Relaxed crystal structures

Na2RhTeO6 (R3), relaxed in r2SCAN:
{"group": "R3", "cell": {"a": 5.237, "c": 15.809}, "sites": [["Na", "3a", 0, 0, 0], ["Na", "3a", 0, 0, 0.2819], ["Rh", "3a", 0, 0, 0.4755], ["Te", "3a", 0, 0, 0.802], ["O", "9b", -0.0002, 0.3803, 0.0692], ["O", "9b", 0.0527, 0.7044, 0.5416]]}

LiMn2TeO6 (Pc), relaxed in r2SCAN:
{"group": "Pn", "cell": {"a": 5.015, "b": 5.099, "c": 8.654, "beta": 92.17}, "sites": [["Li", "2a", 0, 0.1472, 0.28], ["Mn", "2a", 0.0471, 0.7335, 0.5861], ["Mn", "2a", 0.0464, 0.2485, 0.7898], ["Te", "2a", 0.0488, 0.7532, -0.0197], ["O", "2a", 0.83, -0.07, 0.1212], ["O", "2a", 0.3056, 0.6071, 0.1269], ["O", "2a", 0.7799, -0.0583, 0.444], ["O", "2a", 0.3301, 0.5475, 0.4657], ["O", "2a", 0.8616, -0.0731, 0.7989], ["O", "2a", 0.2372, 0.5749, 0.8102]]}

Li2FeTeO6 (Pc), relaxed in r2SCAN:
{"group": "Pn", "cell": {"a": 4.876, "b": 4.947, "c": 8.43, "beta": 91.71}, "sites": [["Li", "2a", 0, 0.2456, 0.28], ["Li", "2a", 0.0098, 0.7564, 0.654], ["Fe", "2a", 0.0132, 0.2552, 0.868], ["Te", "2a", 0.0075, 0.7485, 0.0637], ["O", "2a", 0.7996, 0.0658, 0.0503], ["O", "2a", 0.2241, 0.4301, 0.0358], ["O", "2a", 0.705, 0.0605, 0.3914], ["O", "2a", 0.3156, 0.4334, 0.3807], ["O", "2a", 0.7632, 0.0963, 0.7163], ["O", "2a", 0.2776, 0.4212, 0.7103]]}

CuNi2TeO6 (P1), relaxed in r2SCAN:
{"group": "P1", "cell": {"a": 5.041, "b": 5.121, "c": 5.397, "alpha": 62.21, "beta": 90, "gamma": 61.73}, "sites": [["Cu", "1a", 0, 0, 0], ["Ni", "1a", 0.2075, 0.5798, 0.6174], ["Ni", "1a", 0.5043, 0.9953, 0.4978], ["Te", "1a", 0.7019, 0.5916, 0.1015], ["O", "1a", 0.08, 0.1256, 0.2932], ["O", "1a", 0.3225, 0.0696, 0.8286], ["O", "1a", 0.456, 0.4581, 0.3348], ["O", "1a", 0.5897, 0.5078, 0.814], ["O", "1a", 0.8096, 0.7686, 0.3067], ["O", "1a", 0.9123, 0.7789, 0.8221]]}

LiNi2TeO6 (Pc), relaxed in r2SCAN:
{"group": "Pn", "cell": {"a": 4.853, "b": 4.956, "c": 8.44, "beta": 91.27}, "sites": [["Li", "2a", 0, 0.1453, 0.275], ["Ni", "2a", 0.0458, 0.7423, 0.5995], ["Ni", "2a", 0.0495, 0.2477, 0.7901], ["Te", "2a", 0.0479, 0.7447, 0.9798], ["O", "2a", 0.8115, 0.924, 0.1221], ["O", "2a", 0.3038, 0.5889, 0.128], ["O", "2a", 0.7859, 0.9399, 0.4448], ["O", "2a", 0.3217, 0.5676, 0.4566], ["O", "2a", 0.8644, 0.9268, 0.7919], ["O", "2a", 0.2406, 0.5699, 0.7997]]}

LiNi2TeO6 (P1), relaxed in r2SCAN:
{"group": "P1", "cell": {"a": 5.523, "b": 5.375, "c": 5.421, "alpha": 54.98, "beta": 55.3, "gamma": 54.45}, "sites": [["Li", "1a", 0, 0, 0], ["Ni", "1a", 0.2723, 0.2884, 0.2675], ["Ni", "1a", 0.4675, 0.4801, 0.4677], ["Te", "1a", 0.7902, 0.7914, 0.786], ["O", "1a", 0.0476, 0.4132, 0.674], ["O", "1a", 0.6702, 0.0804, 0.4065], ["O", "1a", 0.4098, 0.6858, 0.0681], ["O", "1a", 0.8686, 0.5883, 0.1746], ["O", "1a", 0.5596, 0.2092, 0.8498], ["O", "1a", 0.1854, 0.8716, 0.5599]]}

CuNi2TeO6 (P1), relaxed in r2SCAN:
{"group": "P1", "cell": {"a": 5.48, "b": 5.6, "c": 5.379, "alpha": 56.17, "beta": 56.09, "gamma": 54.39}, "sites": [["Cu", "1a", 0, 0, 0], ["Ni", "1a", 0.28, 0.2757, 0.3045], ["Ni", "1a", 0.4868, 0.4809, 0.4969], ["Te", "1a", 0.795, 0.79, 0.8084], ["O", "1a", 0.0697, 0.4284, 0.6837], ["O", "1a", 0.6912, 0.0671, 0.4209], ["O", "1a", 0.409, 0.7074, 0.0705], ["O", "1a", 0.8832, 0.5574, 0.2013], ["O", "1a", 0.5939, 0.1726, 0.9057], ["O", "1a", 0.1816, 0.8778, 0.6114]]}

CuNi2TeO6 (P-1), relaxed in r2SCAN:
{"group": "P-1", "cell": {"a": 5.146, "b": 5.13, "c": 9.99, "alpha": 107.62, "beta": 70.59, "gamma": 121.35}, "sites": [["Cu", "2i", 0.8379, 0.1791, 0.5353], ["Ni", "2i", 0.6756, 0.3255, 0.9768], ["Ni", "2i", 0.5467, 0.4206, 0.2656], ["Te", "2i", 0.8881, 0.0752, 0.2313], ["O", "2i", 0.2792, 0.0649, 0.1243], ["O", "2i", 0.9231, 0.3653, 0.1284], ["O", "2i", 0.6213, 0.6936, 0.1241], ["O", "2i", 0.5299, 0.1193, 0.3541], ["O", "2i", 0.8247, 0.8306, 0.3661], ["O", "2i", 0.1393, 0.415, 0.3684]]}

Ni2CoTeO6 (R-3), relaxed in r2SCAN:
{"group": "R-3", "cell": {"a": 5.117, "c": 27.619}, "sites": [["Te", "6c", 0, 0, 0.0782], ["Ni", "6c", 0, 0, 0.1793], ["Co", "6c", 0, 0, 0.3242], ["Ni", "6c", 0, 0, 0.4239], ["O", "18f", 0.6587, 0.976, 0.0429], ["O", "18f", 0.2926, -0.0061, 0.1234]]}

Ag2FeTeO6 (P1), relaxed in r2SCAN:
{"group": "P1", "cell": {"a": 6.491, "b": 6.231, "c": 6.149, "alpha": 49.37, "beta": 48.01, "gamma": 48.78}, "sites": [["Ag", "1a", 0, 0, 0], ["Ag", "1a", 0.2237, 0.3288, 0.2946], ["Fe", "1a", 0.4488, 0.5001, 0.486], ["Te", "1a", 0.7748, 0.8291, 0.8084], ["O", "1a", 0.071, 0.4701, 0.6922], ["O", "1a", 0.6805, 0.0723, 0.4581], ["O", "1a", 0.443, 0.697, 0.0907], ["O", "1a", 0.768, 0.6206, 0.2279], ["O", "1a", 0.5352, 0.2312, 0.8432], ["O", "1a", 0.1359, 0.8684, 0.6274]]}

CuNi2TeO6 (C2/m), relaxed in r2SCAN:
{"group": "C2/m", "cell": {"a": 5.18, "b": 8.941, "c": 5.369, "beta": 113.28}, "sites": [["Te", "2a", 0, 0, 0], ["Ni", "4g", 0, 0.3339, 0], ["Cu", "2d", 0, 0.5, 0.5], ["O", "4i", 0.7654, 0, 0.205], ["O", "8j", 0.2568, 0.1519, 0.2232]]}

Ag2FeTeO6 (P1), relaxed in r2SCAN:
{"group": "P1", "cell": {"a": 5.169, "b": 5.145, "c": 6.247, "alpha": 93.28, "beta": 115.67, "gamma": 61.33}, "sites": [["Ag", "1a", 0.0665, 0.4457, 0.5661], ["Ag", "1a", 0.582, 0.2281, 0.4128], ["Fe", "1a", 0, 0, 0], ["Te", "1a", 0.6489, 0.6737, 0.9786], ["O", "1a", 0.0629, 0.6816, 0.1806], ["O", "1a", 0.2049, 0.7659, 0.777], ["O", "1a", 0.4446, 0.9146, 0.1748], ["O", "1a", 0.5992, 0.0045, 0.7967], ["O", "1a", 0.8294, 0.3753, 0.8001], ["O", "1a", 0.8296, 0.3133, 0.1973]]}

Na2MnTeO6 (P-31c), relaxed in r2SCAN:
{"group": "P-31c", "cell": {"a": 5.106, "c": 10.512}, "sites": [["Na", "4f", "1/3", "2/3", 0.964], ["Mn", "2c", "1/3", "2/3", 0.25], ["Te", "2a", 0, 0, 0.25], ["O", "12i", 0.0522, 0.3388, 0.1476]]}
